Relaxed structures: I4/m Zr5Te4(110) on Fm-3m Cu(111)

4 cells of Zr5Te4(110) on 21 of Cu(111), with [001] along [01-1]; the film is strained by +0.1% and −2.2% in the plane and +1.2% along its normal. The learned potential PET-MAD placed the film on the substrate, for up to three pairs of terminations. DFT then relaxed up to 6 Å on each side of the interface, with the rest of the substrate held and the rest of the film rigid, and the same atoms of each slab alone.

The interface (126 Cu, 32 Te and 40 Zr atoms), relaxed in r2SCAN+rVV10:
198
Lattice="-3.7859 -6.5574 0 11.3577 -10.929 0 0 0 38.4" pbc="T T F"
Cu 5.048 -14.577 6.542
Cu 7.572 -14.577 6.542
Cu 3.787 -12.391 6.542
Cu 6.31 -12.391 6.542
Cu 8.834 -12.391 6.542
Cu 2.525 -10.205 6.542
Cu 5.048 -10.205 6.542
Cu 7.572 -10.205 6.542
Cu 10.096 -10.205 6.542
Cu -1.261 -8.019 6.542
Cu 1.263 -8.019 6.542
Cu 3.787 -8.019 6.542
Cu 6.31 -8.019 6.542
Cu -2.523 -5.834 6.542
Cu 0.001 -5.834 6.542
Cu 2.525 -5.834 6.542
Cu 5.048 -5.834 6.542
Cu -1.261 -3.648 6.542
Cu 1.262 -3.648 6.542
Cu 3.787 -3.648 6.542
Cu 0.001 -1.462 6.542
Cu 7.572 -16.034 8.569
Cu 6.31 -13.849 8.569
Cu 8.834 -13.849 8.569
Cu 2.524 -11.663 8.569
Cu 5.048 -11.663 8.569
Cu 7.572 -11.663 8.569
Cu 10.096 -11.663 8.569
Cu 1.262 -9.477 8.569
Cu 3.786 -9.477 8.569
Cu 6.31 -9.477 8.569
Cu 8.834 -9.477 8.569
Cu -2.524 -7.291 8.569
Cu 0 -7.291 8.569
Cu 2.524 -7.291 8.569
Cu 5.048 -7.291 8.569
Cu 7.572 -7.291 8.569
Cu -1.262 -5.106 8.569
Cu 1.262 -5.106 8.569
Cu 3.786 -5.106 8.569
Cu 0 -2.92 8.569
Cu 2.524 -2.92 8.569
Cu 6.315 -15.298 10.602
Cu 5.053 -13.113 10.602
Cu 7.577 -13.113 10.602
Cu 1.267 -10.927 10.602
Cu 3.791 -10.927 10.602
Cu 6.315 -10.927 10.602
Cu 8.839 -10.927 10.602
Cu 0.005 -8.741 10.602
Cu 2.529 -8.741 10.602
Cu 5.053 -8.741 10.602
Cu 7.577 -8.741 10.602
Cu -3.781 -6.555 10.602
Cu -1.257 -6.555 10.602
Cu 1.267 -6.555 10.602
Cu 3.791 -6.555 10.602
Cu 6.315 -6.555 10.602
Cu -2.519 -4.369 10.602
Cu 0.005 -4.369 10.602
Cu 2.529 -4.369 10.602
Cu -1.257 -2.184 10.602
Cu 1.267 -2.184 10.602
Cu 7.551 -14.576 12.639
Cu 3.792 -12.383 12.649
Cu 8.825 -12.374 12.637
Cu 5.047 -10.208 12.65
Cu 10.079 -10.191 12.648
Cu 3.79 -8.006 12.646
Cu 6.314 -8.019 12.644
Cu -2.528 -5.823 12.634
Cu 0.005 -5.839 12.645
Cu 5.044 -5.837 12.647
Cu -1.26 -3.645 12.629
Cu 1.274 -3.645 12.641
Cu -0.007 -1.46 12.633
Cu 5.05 -14.57 12.678
Cu 6.32 -12.393 12.672
Cu 0.005 -10.191 12.665
Cu 2.517 -10.199 12.652
Cu 7.571 -10.208 12.677
Cu -1.259 -8.017 12.661
Cu 1.256 -8.022 12.669
Cu 2.521 -5.83 12.65
Cu 8.803 -13.834 14.61
Cu 7.537 -16.03 14.668
Cu 2.498 -11.656 14.675
Cu 5.055 -11.661 14.698
Cu 10.077 -11.631 14.661
Cu 6.293 -9.466 14.706
Cu 3.77 -9.448 14.671
Cu -2.552 -7.272 14.679
Cu -0.02 -7.281 14.731
Cu 2.506 -7.289 14.693
Cu 5.052 -7.285 14.705
Cu 7.555 -7.272 14.707
Cu -1.27 -5.104 14.665
Cu 1.247 -5.093 14.7
Cu 3.777 -5.085 14.684
Cu 0.001 -2.911 14.661
Cu 2.511 -2.901 14.725
Cu 6.319 -13.843 14.778
Cu 7.58 -11.672 14.78
Cu 1.259 -9.467 14.762
Cu 8.816 -9.465 14.754
Cu 8.79 -15.261 16.599
Cu 10.035 -13.104 16.577
Cu 3.759 -10.907 16.618
Cu 7.545 -8.724 16.743
Cu -1.306 -6.524 16.743
Cu 1.255 -6.535 16.729
Cu 3.75 -6.534 16.689
Cu 2.499 -4.375 16.723
Cu -0.066 -4.337 16.736
Cu 1.206 -2.171 16.738
Cu 6.306 -15.3 16.833
Cu 5.05 -13.111 16.757
Cu 1.219 -10.919 16.84
Cu 6.315 -10.933 16.755
Cu 8.833 -10.93 16.844
Cu 11.302 -10.907 16.773
Cu -0.019 -8.736 16.777
Cu 4.994 -8.73 16.77
Cu 6.266 -6.509 16.796
Cu 7.601 -13.132 16.943
Cu 2.498 -8.714 16.876
Zr 2.838 -10.47 19.116
Zr 4.733 -7.179 19.124
Zr -2.851 -5.084 19.072
Zr -0.868 -1.658 19.064
Te 3.878 -13.255 19.17
Te 5.767 -9.957 19.171
Te -1.728 -7.816 19.151
Te 0.09 -4.497 19.266
Te 7.718 -13.272 19.872
Te 9.556 -9.97 19.878
Te 2.009 -7.8 19.915
Te 3.897 -4.514 19.923
Zr 5.461 -11.968 21.273
Zr 7.335 -8.684 21.276
Zr -0.226 -6.511 21.302
Zr 1.675 -3.211 21.303
Zr 2.336 -12.35 21.689
Zr 4.226 -9.075 21.69
Zr -3.34 -6.885 21.658
Zr -1.464 -3.6 21.689
Zr 6.811 -14.931 22.106
Zr 8.699 -11.662 22.111
Zr 1.138 -9.475 22.125
Zr 3.02 -6.195 22.135
Te 4.551 -13.63 23.485
Te 6.441 -10.357 23.488
Te -1.127 -8.168 23.506
Te 0.764 -4.888 23.499
Te 8.381 -13.654 24.245
Zr 3.677 -10.941 24.192
Te 10.273 -10.375 24.245
Te 2.702 -8.189 24.245
Zr 5.57 -7.663 24.192
Zr -2.002 -5.477 24.192
Te 4.595 -4.91 24.245
Zr -0.108 -2.198 24.192
Te 4.738 -11.586 26.841
Te 6.631 -8.308 26.841
Te -0.941 -6.122 26.841
Te 0.952 -2.843 26.841
Zr 3.771 -8.832 26.895
Zr 5.664 -5.554 26.895
Zr -1.908 -3.368 26.895
Zr -0.015 -0.089 26.895
Te 6.701 -14.886 27.634
Te 8.594 -11.608 27.634
Te 1.022 -9.422 27.634
Te 2.915 -6.143 27.634
Zr 4.422 -13.584 28.944
Zr 6.315 -10.306 28.944
Zr -1.256 -8.12 28.944
Zr 0.637 -4.841 28.944
Zr 3.231 -10.706 29.359
Zr 5.124 -7.427 29.359
Zr -2.448 -5.241 29.359
Zr -0.555 -1.963 29.359
Zr 7.734 -13.302 29.875
Zr 9.627 -10.023 29.875
Zr 2.055 -7.837 29.875
Zr 3.948 -4.559 29.875
Te 5.465 -11.998 31.191
Te 7.357 -8.719 31.191
Te -0.214 -6.533 31.191
Te 1.679 -3.255 31.191
Zr 2.675 -12.57 31.632
Zr 4.568 -9.292 31.632
Zr -3.004 -7.106 31.632
Zr -1.111 -3.827 31.632
Te 7.442 -15.321 31.977
Te 9.335 -12.043 31.977
Te 1.763 -9.857 31.977
Te 3.656 -6.578 31.977

The strained slab of I4/m Zr5Te4(110) alone (32 Te and 40 Zr atoms), relaxed in r2SCAN+rVV10:
72
Lattice="-3.7859 -6.5574 0 11.3577 -10.929 0 0 0 25.92" pbc="T T F"
Te 3.835 -13.222 6.545
Te 5.728 -9.944 6.545
Te -1.844 -7.758 6.545
Te 0.048 -4.479 6.545
Zr 2.897 -10.496 6.874
Zr 4.79 -7.218 6.874
Zr -2.782 -5.033 6.874
Zr -0.888 -1.753 6.874
Te 7.692 -13.267 7.306
Te 9.584 -9.988 7.307
Te 2.013 -7.803 7.307
Te 3.906 -4.524 7.307
Zr 5.471 -11.981 8.659
Zr 7.364 -8.701 8.659
Zr -0.208 -6.516 8.659
Zr 1.685 -3.237 8.659
Zr 2.338 -12.359 9.138
Zr 4.231 -9.08 9.138
Zr -3.341 -6.894 9.138
Zr -1.448 -3.615 9.138
Zr 6.799 -14.935 9.544
Zr 8.692 -11.656 9.544
Zr 1.12 -9.47 9.544
Zr 3.013 -6.192 9.544
Te 4.554 -13.637 10.882
Te 6.447 -10.358 10.882
Te -1.125 -8.172 10.881
Te 0.768 -4.894 10.882
Zr 3.682 -10.947 11.611
Zr 5.574 -7.669 11.611
Zr -1.997 -5.483 11.611
Zr -0.104 -2.204 11.611
Te 8.385 -13.66 11.664
Te 10.277 -10.381 11.664
Te 2.706 -8.195 11.664
Te 4.599 -4.916 11.664
Te 4.742 -11.592 14.26
Zr 3.775 -8.838 14.314
Te 6.635 -8.313 14.26
Te -0.937 -6.128 14.26
Zr 5.668 -5.56 14.314
Zr -1.904 -3.374 14.314
Te 0.956 -2.849 14.26
Zr -0.011 -0.095 14.314
Te 6.705 -14.893 15.053
Te 8.598 -11.614 15.053
Te 1.026 -9.428 15.053
Te 2.919 -6.149 15.053
Zr 4.426 -13.59 16.363
Zr 6.32 -10.312 16.363
Zr -1.252 -8.126 16.363
Zr 0.641 -4.847 16.363
Zr 3.235 -10.712 16.778
Zr 5.128 -7.433 16.778
Zr -2.444 -5.247 16.778
Zr -0.551 -1.969 16.778
Zr 7.738 -13.308 17.294
Zr 9.631 -10.029 17.294
Zr 2.059 -7.843 17.294
Zr 3.952 -4.565 17.294
Te 5.469 -12.004 18.609
Te 7.362 -8.725 18.609
Te -0.21 -6.539 18.609
Te 1.683 -3.261 18.609
Zr 2.679 -12.576 19.051
Zr 4.572 -9.298 19.051
Zr -3 -7.112 19.051
Zr -1.107 -3.833 19.051
Te 7.446 -15.327 19.396
Te 9.339 -12.049 19.396
Te 1.768 -9.863 19.396
Te 3.661 -6.584 19.396
